Relaxed structures from a DFT study of the aqueous equilibrium [TiF(OH)3(H2O)2] ⇌ [TiF(OH)4(H2O)]⁻ + H⁺

They can include metastable forms and fragments. Learned potentials proposed many of the starting structures.

A dissolved species (1 F, 5 H, 4 O and 1 Ti atoms, singlet), relaxed in B3LYP-D4 in a continuum of water:
11
pbc="F F F"
Ti -0.22 -0.737 -0.393
F -0.621 -2.283 -1.266
O -0.006 -1.481 1.268
O 1.308 -0.378 -1.352
O 0.226 1.144 0.726
O -1.733 0.184 -0.85
H -0.008 -0.984 2.101
H 1.832 0.428 -1.221
H 1.072 1.159 1.204
H 0.208 1.959 0.198
H -2.057 0.989 -0.415

A dissolved species (1 F, 7 H, 5 O and 1 Ti atoms, singlet), relaxed in B3LYP-D4 in a continuum of water:
14
pbc="F F F"
Ti 0.297 0.561 0.393
F 1.805 0.486 -0.709
O -0.606 0.319 -1.726
O 1.133 0.407 2.031
O 0.14 2.389 0.313
O 0.585 -1.748 0.146
O -1.416 0.073 0.896
H 0.066 0.057 -2.377
H -1.338 -0.307 -1.841
H 1.187 -0.459 2.467
H -0.665 2.836 0.62
H -0.237 -2.252 0.033
H 1.14 -1.982 -0.615
H -2.091 -0.379 0.37

A dissolved species (1 F, 3 H, 3 O and 1 Ti atoms, singlet), relaxed in B3LYP-D4 in a continuum of water:
8
pbc="F F F"
Ti 0.324 -0.241 0.111
F 1.735 -1.268 0.602
O 0.045 0.993 1.395
O 0.704 0.563 -1.456
O -1.117 -1.305 -0.074
H -0.768 1.135 1.907
H 0.755 1.519 -1.624
H -1.679 -1.397 -0.861

A dissolved species (1 F, 7 H, 5 O and 1 Ti atoms, singlet), relaxed in B3LYP-D4 in a continuum of water:
14
pbc="F F F"
Ti -0.249 0.418 0.482
F -0.431 1.854 -0.707
O -1.35 -0.556 -1.262
O -1.79 0.761 1.408
O 0.971 1.118 1.66
O 1.619 0.097 -0.952
O 0.002 -1.409 0.823
H 0.55 -1.643 1.588
H 1.923 1.062 1.481
H -2.173 0.11 2.018
H 1.542 0.573 -1.794
H 1.755 -0.832 -1.194
H -1.089 -1.472 -1.445
H -1.28 -0.083 -2.106

A dissolved species (1 F, 7 H, 5 O and 1 Ti atoms, singlet), relaxed in B3LYP-D4 in a continuum of water:
14
pbc="F F F"
Ti 0.383 -0.615 -0.632
F 1.864 -1.587 -0.034
O -0.136 -0.333 1.728
O 1.646 1.127 -0.024
O -1.061 1.041 -0.642
O 0.619 -0.479 -2.267
O -0.956 -1.925 -0.456
H -1.597 1.107 -1.45
H 2.17 1.019 0.786
H -1.333 -2.308 -1.261
H -1.013 -0.662 1.978
H -0.083 0.56 2.104
H -1.687 1.082 0.1
H 1.183 1.975 0.071

A dissolved species (1 F, 7 H, 5 O and 1 Ti atoms, singlet), relaxed in B3LYP-D4 in a continuum of water:
14
pbc="F F F"
Ti 0.772 0.594 -0.389
F 2.351 -0.405 -0.353
O -1.362 1.01 0.019
O -0.166 -1.632 0.022
O 0.707 0.363 1.793
O 1.287 2.169 -0.336
O 0.286 0.395 -2.201
H -1.966 0.782 -0.707
H -1.755 0.631 0.822
H 0.349 -2.354 -0.371
H -1.074 -1.771 -0.288
H 0.223 -0.417 2.112
H 0.401 1.114 2.326
H -0.053 -0.479 -2.449

A dissolved species with 12 outer waters (1 F, 31 H, 17 O and 1 Ti atoms, singlet), relaxed in B3LYP-D4 in a continuum of water:
50
pbc="F F F"
Ti -0.618 0.123 0.889
F -0.461 1.96 0.469
O -2.383 0.407 -0.649
O -1.829 0.197 2.216
O 0.94 0.018 1.816
O 0.626 0.009 -1.093
O -0.896 -1.756 0.544
H -0.383 -2.17 -0.171
H 1.747 0.612 1.768
H -2.81 0.02 2.154
H 0.099 0.275 -1.883
H 0.96 -0.912 -1.255
H -2.893 -0.431 -0.702
H -2.053 0.605 -1.56
O -1.075 1.104 -2.91
H -1.276 1.058 -3.856
H -0.89 2.057 -2.685
O 3.23 1.36 1.649
H 3.809 0.583 1.833
H 3.242 1.465 0.67
O -0.052 -3.489 2.509
H -0.441 -2.872 1.839
H -0.361 -4.369 2.246
O 2.3 -2.331 1.479
H 1.81 -1.476 1.585
H 1.701 -2.967 1.925
O -4.468 -0.294 1.917
H -4.635 0.523 1.394
H -4.32 -0.99 1.241
O 1.46 -2.543 -1.116
H 2.106 -2.89 -1.748
H 1.897 -2.56 -0.227
O 4.605 -0.999 2.251
H 5.339 -1.239 1.665
H 3.873 -1.614 2.011
O -3.501 -2.046 -0.032
H -2.54 -2.136 0.208
H -3.735 -2.829 -0.551
O -4.394 2.024 0.357
H -5.065 2.16 -0.329
H -3.651 1.563 -0.099
O -0.528 3.477 -1.8
H 0.416 3.703 -1.977
H -0.51 3.012 -0.936
O 2.897 1.548 -1.1
H 3.56 1.061 -1.612
H 2.082 0.985 -1.126
O 2.169 3.957 -2.209
H 2.404 3.951 -3.15
H 2.498 3.094 -1.857

A dissolved species with 12 outer waters (1 F, 31 H, 17 O and 1 Ti atoms, singlet), relaxed in B3LYP-D4 in a continuum of water:
50
pbc="F F F"
Ti -0.189 1.277 -0.198
F -0.18 2.677 -1.433
O -1.578 0.257 -1.744
O -1.703 1.827 0.647
O 1.096 1.931 0.931
O 1.469 0.648 -1.736
O -0.044 -0.547 0.365
H 0.86 -0.83 0.654
H 2.059 1.684 0.867
H -2.381 1.243 1.09
H 1.164 0.899 -2.642
H 1.759 -0.289 -1.786
H -1.292 -0.629 -2.04
H -1.794 0.797 -2.54
O -0.46 -2.319 -1.604
H -0.985 -3.091 -1.347
H -0.352 -1.77 -0.779
O 2.235 -2.054 -1.787
H 2.721 -2.448 -2.527
H 1.305 -2.374 -1.859
O -3.163 3.283 -1.309
H -2.682 2.794 -0.603
H -4.1 3.098 -1.147
O 0.252 -1.477 4.018
H 0.451 -0.523 3.863
H -0.485 -1.668 3.395
O 2.273 -3.014 3.05
H 3.014 -2.986 3.674
H 1.56 -2.458 3.465
O 3.654 1.064 0.944
H 3.358 0.118 0.922
H 4.124 1.201 0.108
O -1.703 -1.774 2.041
H -1.911 -2.655 1.695
H -1.096 -1.352 1.367
O -2.196 2.137 -3.623
H -2.589 2.631 -2.859
H -2.925 1.975 -4.241
O -3.514 0.254 1.863
H -2.972 -0.569 1.953
H -4.226 0.022 1.247
O 0.521 1.477 -4.192
H -0.41 1.746 -4.034
H 0.469 0.789 -4.872
O 0.683 1.226 3.567
H 0.819 1.485 2.623
H 1.447 1.59 4.038
O 2.519 -1.389 0.885
H 2.59 -1.852 0.024
H 2.531 -2.061 1.61

A dissolved species with 12 outer waters (1 F, 29 H, 16 O and 1 Ti atoms, singlet), relaxed in B3LYP-D4 in a continuum of water:
47
pbc="F F F"
Ti -0.892 -2.138 0.334
F -1.613 -3.785 -0.087
O -0.952 -2.336 2.132
O 0.685 -2.531 -0.576
O 0.037 -0.222 0.803
O -2.127 -1.135 -0.561
H -1.037 -1.646 2.842
H 1.474 -1.943 -0.583
H 0.858 -0.313 1.353
H 0.327 0.297 0.004
H -2.564 -0.293 -0.241
O 2.467 -0.321 1.952
H 2.748 -1.03 2.55
H 2.836 -0.543 1.064
O -0.418 -1.717 -4.722
H 0.322 -1.412 -5.267
H -0.04 -2.433 -4.149
O 0.473 -3.657 -3.028
H 0.575 -3.26 -2.123
H 1.34 -4.031 -3.242
O 2.856 -0.773 -0.697
H 3.609 -0.925 -1.288
H 2.327 -0.042 -1.093
O 2.674 2.348 2.648
H 3.296 2.748 2.021
H 2.637 1.394 2.4
O -1.3 -0.482 4.082
H -1.389 0.344 3.544
H -0.503 -0.349 4.617
O -3.277 1.184 0.145
H -3.021 1.721 -0.642
H -2.711 1.498 0.885
O -1.489 1.547 2.248
H -0.919 0.953 1.704
H -0.919 2.336 2.428
O 0.935 1.031 -1.404
H 0.217 0.748 -2.037
H 0.961 1.999 -1.427
O -1.129 0.109 -2.822
H -0.894 -0.517 -3.553
H -1.494 -0.446 -2.092
O -2.562 2.4 -2.258
H -2.032 1.639 -2.593
H -1.931 3.132 -2.185
O 0.25 3.63 2.681
H 1.133 3.181 2.68
H 0.176 4.038 3.556

A dissolved species with 12 outer waters (1 F, 29 H, 16 O and 1 Ti atoms, singlet), relaxed in B3LYP-D4 in a continuum of water:
47
pbc="F F F"
Ti -0.61 -2.084 0.752
F -1.516 -3.654 0.405
O -0.363 -2.389 2.52
O 0.715 -2.49 -0.483
O 0.479 -0.239 1.11
O -1.955 -0.951 0.218
H 0.242 -1.903 3.134
H 1.564 -1.994 -0.545
H 1.357 -0.307 1.544
H 0.654 0.28 0.28
H -2.192 -0.193 0.83
O -1.332 0.186 -2.201
H -1.623 -0.252 -1.364
H -1.411 -0.496 -2.914
O -2.531 1.045 1.908
H -1.889 0.987 2.652
H -2.334 1.897 1.452
O -1.786 2.839 -2.126
H -2.437 3.156 -2.769
H -1.714 1.857 -2.254
O 0.026 -3.667 -2.816
H 0.845 -3.903 -3.277
H 0.319 -3.25 -1.962
O 3.128 -0.443 2.022
H 3.264 -0.665 1.069
H 3.527 0.433 2.136
O -0.806 0.874 4.11
H -0.46 1.745 4.355
H -0.021 0.282 4.105
O 3.003 -0.931 -0.673
H 2.462 -0.177 -1.015
H 3.689 -1.103 -1.335
O -2.058 3.411 0.557
H -1.2 3.794 0.793
H -1.99 3.22 -0.409
O -1.412 -1.753 -4.118
H -0.904 -2.485 -3.681
H -2.299 -2.115 -4.269
O 1.328 -0.958 4.107
H 2.089 -0.834 3.499
H 1.688 -1.337 4.923
O 1.106 0.925 -1.238
H 1.121 1.905 -1.344
H 0.291 0.628 -1.716
O 0.804 3.644 -1.632
H 1.265 3.978 -2.416
H -0.125 3.489 -1.923

A dissolved species (1 F, 2 H, 3 O and 1 Ti atoms, charge -1, singlet), relaxed in B3LYP-D4 in a continuum of water:
7
pbc="F F F"
Ti 0.154 0.252 0.18
F 1.36 0.787 1.495
O -0.556 1.599 -0.509
O 1.084 -0.74 -1.109
O -1.14 -0.851 0.969
H 1.173 -0.442 -2.027
H -2.076 -0.605 1.001

A dissolved species (1 F, 4 H, 4 O and 1 Ti atoms, charge -1, singlet), relaxed in B3LYP-D4 in a continuum of water:
10
pbc="F F F"
Ti 0.026 -0.281 0.102
F 0.75 -1.914 0.761
O 1.136 -0.484 -1.405
O -0.696 1.362 -0.503
O -1.68 -1.061 0.12
O 0.732 0.574 1.633
H 1.252 -0.019 2.196
H 1.032 0.19 -2.093
H -2.415 -0.512 -0.193
H -0.138 2.146 -0.618

A dissolved species (1 F, 6 H, 5 O and 1 Ti atoms, charge -1, singlet), relaxed in B3LYP-D4 in a continuum of water:
13
pbc="F F F"
Ti 0.199 -0.369 0.413
F -1.568 -1.129 0.479
O 1.691 0.682 -0.08
O 0.999 -1.306 1.803
O -0.869 0.876 -1.539
O 0.518 -1.64 -0.997
O -0.592 1.098 1.377
H -1.532 0.985 1.58
H 0.969 -0.913 2.69
H -0.346 0.743 -2.344
H 1.621 1.353 -0.774
H -0.23 -2.215 -1.215
H -0.858 1.835 -1.394

A dissolved species (1 F, 2 H, 3 O and 1 Ti atoms, charge -1, singlet), relaxed in B3LYP-D4 in a continuum of water:
7
pbc="F F F"
Ti 0.119 0.396 0.079
F 1.31 0.813 1.445
O -0.553 1.794 -0.544
O 1.046 -0.438 -1.332
O -1.2 -0.737 0.77
H 1.42 -1.316 -1.154
H -2.141 -0.512 0.736

A dissolved species (1 F, 4 H, 4 O and 1 Ti atoms, charge -1, singlet), relaxed in B3LYP-D4 in a continuum of water:
10
pbc="F F F"
Ti -0.715 0.01 -0.478
F -1.765 0.209 -2.025
O -0.426 1.892 -0.298
O 0.496 -1.209 -1.319
O -1.76 -0.685 0.636
O 0.874 -0.004 1.211
H -0.385 2.284 0.586
H 0.895 -1.923 -0.801
H 1.041 -0.893 1.563
H 1.744 0.32 0.925

A dissolved species (1 F, 4 H, 4 O and 1 Ti atoms, charge -1, singlet), relaxed in B3LYP-D4 in a continuum of water:
10
pbc="F F F"
Ti -0.002 -0.051 -0.133
F -1.204 -0.846 -1.388
O -0.309 -1.554 0.96
O 1.374 -0.104 -1.403
O 1.136 0.793 1.107
O -1.206 1.406 -0.044
H 0.178 -1.561 1.798
H 1.172 -0.512 -2.258
H 0.85 1.145 1.963
H -1.989 1.284 -0.603

A dissolved species (1 F, 4 H, 4 O and 1 Ti atoms, charge -1, singlet), relaxed in B3LYP-D4 in a continuum of water:
10
pbc="F F F"
Ti -0.116 -0.141 -0.238
F -1.319 -1.027 -1.419
O -0.355 -1.565 0.968
O 1.214 -0.253 -1.557
O 1.06 0.804 0.907
O -1.341 1.297 -0.179
H 0.185 -1.526 1.772
H 2.083 0.112 -1.333
H 0.749 1.177 1.745
H -2.161 1.121 -0.667

A dissolved species (1 F, 4 H, 4 O and 1 Ti atoms, charge -1, singlet), relaxed in B3LYP-D4 in a continuum of water:
10
pbc="F F F"
Ti -0.005 -0.233 -0.19
F -0.581 -1.738 -1.201
O 1.614 -0.253 -1.136
O -0.215 -1.268 1.375
O 0.577 1.249 0.836
O -1.504 0.687 -0.865
H -0.574 -2.154 1.21
H -1.571 1.621 -0.615
H 0.011 1.64 1.518
H 2.249 0.451 -0.933

A dissolved species with 12 outer waters (1 F, 26 H, 15 O and 1 Ti atoms, charge -1, singlet), relaxed in B3LYP-D4 in a continuum of water:
43
pbc="F F F"
Ti 0.063 -0.897 -0.696
F 1.809 -0.753 -0.063
O -0.644 0.648 -0.722
O 0.115 -1.604 -2.406
O -0.89 -2.021 0.422
H 0.067 -1.04 -3.22
H -1.69 -1.704 0.918
O 0.748 2.734 0.423
H 0.232 2.002 0.002
H 1.414 2.252 0.973
O 2.307 1.061 1.972
H 2.295 0.374 1.277
H 1.531 0.826 2.536
O -0.491 2.21 -2.972
H -0.609 1.662 -2.158
H 0.263 2.8 -2.745
O 0.927 -4.166 -2.574
H 0.594 -3.23 -2.576
H 0.148 -4.712 -2.759
O 1.645 3.741 -1.967
H 1.509 4.7 -1.982
H 1.397 3.46 -1.05
O -1.125 3.325 2.365
H -0.401 3.189 1.704
H -0.777 2.955 3.19
O 0.026 0.309 3.367
H 0.109 -0.667 3.23
H -0.711 0.581 2.798
O -2.997 -1.084 1.897
H -2.909 -0.121 1.665
H -2.721 -1.148 2.823
O 0.431 -2.359 2.822
H 0.003 -2.358 1.931
H -0.071 -3.004 3.341
O 0.082 0.083 -4.558
H -0.118 0.919 -4.059
H -0.667 -0.036 -5.161
O -2.646 1.431 0.972
H -1.948 1.172 0.32
H -2.2 2.095 1.546
O 1.769 -4.427 0.051
H 2.649 -4.829 0.014
H 1.482 -4.369 -0.892

A dissolved species with 12 outer waters (1 F, 26 H, 15 O and 1 Ti atoms, charge -1, singlet), relaxed in B3LYP-D4 in a continuum of water:
43
pbc="F F F"
Ti 0.063 -1.59 1.307
F 1.386 -1.605 2.591
O -0.519 -0.006 1.058
O 0.77 -2.228 -0.302
O -1.341 -2.642 1.847
H 0.436 -1.851 -1.16
H -2.24 -2.243 1.979
O -0.145 -1.017 -2.576
H -0.931 -0.584 -2.168
H 0.526 -0.299 -2.615
O -2.19 0.205 -1.116
H -1.638 0.108 -0.3
H -2.163 1.173 -1.302
O 3.196 -0.832 -0.731
H 2.419 -1.393 -0.512
H 2.823 -0.164 -1.349
O 2.615 2.984 1.434
H 3.14 2.142 1.45
H 3.188 3.63 0.995
O 0.56 2.136 -0.177
H 0.202 1.351 0.316
H 1.264 2.517 0.404
O 2.218 -4.522 -0.611
H 1.694 -3.69 -0.505
H 3.11 -4.218 -0.838
O -3.769 -1.399 2.172
H -3.415 -0.503 2.376
H -4.1 -1.317 1.247
O -1.758 2.953 -1.378
H -0.877 2.813 -0.952
H -1.557 3.243 -2.281
O 3.898 0.578 1.487
H 3.661 0.051 0.678
H 4.865 0.629 1.482
O -4.512 -1.072 -0.487
H -5.259 -0.461 -0.576
H -3.716 -0.55 -0.765
O -2.484 1.058 2.573
H -1.73 0.731 2.017
H -2.893 1.763 2.049
O 1.776 0.985 -2.287
H 1.343 1.492 -1.547
H 2.081 1.644 -2.928

A dissolved species with 12 outer waters (1 F, 28 H, 16 O and 1 Ti atoms, charge -1, singlet), relaxed in B3LYP-D4 in a continuum of water:
46
pbc="F F F"
Ti -0.426 -0.397 -0.466
F -0.145 -2.302 -0.449
O 0.82 -0.326 -1.866
O -0.704 1.502 -0.493
O -2.218 -0.686 -0.742
O 0.28 -0.307 1.29
H 0.895 -1.039 1.53
H 0.949 0.52 -2.362
H -2.859 0.022 -0.992
H 0.08 2.093 -0.45
O 1.632 3.081 -0.624
H 2.095 2.494 0.034
H 1.691 3.982 -0.277
O 3.25 -0.966 -0.494
H 2.45 -0.773 -1.031
H 2.921 -1.531 0.237
O -4.001 1.351 -1.41
H -3.763 1.838 -0.587
H -3.411 1.749 -2.082
O 1.149 2.09 -3.183
H 1.398 2.549 -2.351
H 0.192 2.276 -3.274
O -1.692 -0.545 3.133
H -1.46 -0.012 3.908
H -0.96 -0.39 2.48
O -1.568 -3.253 3.526
H -1.182 -3.416 4.4
H -1.613 -2.267 3.446
O 0.166 -4.09 1.525
H -0.461 -3.822 2.238
H -0.062 -3.513 0.763
O -1.707 2.422 -2.822
H -1.821 3.379 -2.72
H -1.368 2.107 -1.939
O 2.191 -2.3 1.786
H 1.564 -3.069 1.795
H 2.653 -2.317 2.637
O 2.602 1.271 1.111
H 3.026 0.589 0.542
H 1.728 0.859 1.298
O -2.828 2.46 0.867
H -2.762 3.426 0.903
H -1.988 2.157 0.431
O 1.592 -2.432 -3.428
H 1.302 -1.68 -2.854
H 2.377 -2.783 -2.983

A dissolved species with 12 outer waters (1 F, 28 H, 16 O and 1 Ti atoms, charge -1, singlet), relaxed in B3LYP-D4 in a continuum of water:
46
pbc="F F F"
Ti -0.162 -1.423 -0.357
F 0.331 -3.268 -0.108
O 0.56 -1.547 -2.074
O -0.6 0.409 -0.608
O -1.928 -1.864 -0.021
O 0.983 -0.975 1.096
H 1.44 -1.737 1.512
H 0.63 -0.719 -2.608
H -2.635 -1.178 0.077
H 0.097 1.058 -0.852
O 0.04 0.674 3.136
H 0.655 1.438 3.05
H 0.353 0.048 2.441
O -2.802 -4.324 0.761
H -2.497 -3.425 0.482
H -3.677 -4.175 1.147
O 1.341 2.362 -1.187
H 0.846 2.999 -0.624
H 1.981 1.925 -0.577
O -3.875 0.096 0.238
H -3.355 0.694 0.814
H -3.679 0.433 -0.666
O -0.114 3.82 0.708
H -0.512 4.702 0.673
H -0.84 3.194 0.959
O 2.798 0.975 0.68
H 3.685 0.6 0.577
H 2.182 0.207 0.825
O 0.837 0.842 -3.47
H 1.626 0.837 -4.032
H 1.046 1.465 -2.739
O -1.818 1.761 1.358
H -1.402 1.255 0.607
H -1.313 1.416 2.132
O 1.789 2.81 2.524
H 2.278 2.217 1.912
H 1.166 3.29 1.936
O -2.753 0.861 -2.207
H -1.912 0.727 -1.698
H -2.774 1.807 -2.413
O 2.106 -3.465 1.885
H 1.707 -3.837 2.686
H 1.462 -3.656 1.168
O 2.295 -3.471 -2.886
H 2.749 -3.1 -3.657
H 1.665 -2.76 -2.6

A dissolved species with 12 outer waters (1 F, 30 H, 17 O and 1 Ti atoms, charge -1, singlet), relaxed in B3LYP-D4 in a continuum of water:
49
pbc="F F F"
Ti 0.58 -0.281 0.568
F 2.274 -0.714 -0.3
O -1.144 0.493 0.992
O 1.269 1.564 0.596
O -0.146 -1.844 -0.107
O 1.039 -0.862 2.236
O 0.009 0.604 -1.803
H -1.167 1.457 1.089
H 2.113 1.715 0.134
H -0.16 -2.179 -1.036
H 0.853 -0.313 3.05
H -0.764 0.157 -2.221
H -0.29 1.516 -1.595
O 2.111 1.053 -3.459
H 1.865 1.559 -4.248
H 1.278 0.94 -2.932
O -2.55 -2.848 0.805
H -3.084 -2.1 0.476
H -1.638 -2.567 0.557
O -0.203 -2.714 -2.724
H 0.679 -2.317 -2.916
H -0.868 -2.033 -2.952
O -0.383 3.172 -0.777
H 0.279 2.701 -0.201
H 0.125 3.85 -1.247
O -2.184 -0.714 -2.819
H -2.71 -0.585 -1.987
H -2.678 -0.27 -3.524
O -2.156 -0.165 3.439
H -1.843 0.032 2.519
H -2.942 0.388 3.56
O 0.965 2.903 2.897
H 1.09 2.437 2.023
H 0.241 3.528 2.747
O 0.336 0.652 4.359
H -0.613 0.451 4.187
H 0.498 1.519 3.915
O 2.375 -1.69 -2.861
H 2.384 -1.444 -1.911
H 2.372 -0.818 -3.307
O 0.503 -3.477 2.914
H 1.068 -3.647 3.682
H 0.702 -2.543 2.664
O 3.711 1.43 -1.151
H 3.403 0.561 -0.82
H 3.263 1.492 -2.02
O -3.303 -0.351 -0.371
H -2.528 0.025 0.133
H -4.029 0.279 -0.25

A dissolved species with 12 outer waters (1 F, 30 H, 17 O and 1 Ti atoms, charge -1, singlet), relaxed in B3LYP-D4 in a continuum of water:
49
pbc="F F F"
Ti 0.25 -0.005 0.682
F 1.941 -0.619 0.203
O -1.528 0.806 0.635
O 0.879 1.85 0.65
O -0.584 -1.629 0.116
O 0.455 -0.334 2.477
O 0.206 0.451 -1.854
H -1.548 1.773 0.578
H 1.839 1.94 0.848
H -1.463 -1.643 -0.296
H -0.055 0.201 3.146
H -0.583 0.101 -2.347
H 0.163 1.429 -1.937
O 3.571 2.032 1.439
H 3.455 1.365 2.161
H 3.747 2.868 1.896
O -1.938 -0.526 -3.194
H -1.7 -1.449 -3.454
H -2.539 -0.612 -2.418
O -0.955 1.218 4.194
H -0.737 2.047 3.702
H -1.827 0.942 3.831
O -3.268 -0.626 -0.8
H -2.726 0.011 -0.26
H -4.191 -0.479 -0.55
O 1.377 -3.301 -3.054
H 1.24 -3.509 -2.098
H 1.753 -2.389 -3.068
O 3.048 0.053 3.275
H 2.105 -0.122 3.025
H 3.014 0.333 4.202
O -3.181 0.353 2.75
H -3.295 -0.604 2.852
H -2.6 0.456 1.952
O -1.185 -3.08 -3.914
H -0.232 -3.173 -3.641
H -1.186 -3.207 -4.875
O -0.272 3.342 2.568
H 0.411 3.94 2.904
H 0.175 2.811 1.85
O 2.346 -0.696 -3.08
H 2.377 -0.348 -3.983
H 1.589 -0.222 -2.647
O 0.29 3.223 -1.536
H 0.506 2.811 -0.65
H -0.583 3.627 -1.422
O 0.865 -3.811 -0.388
H 0.281 -4.578 -0.292
H 0.294 -3.02 -0.177
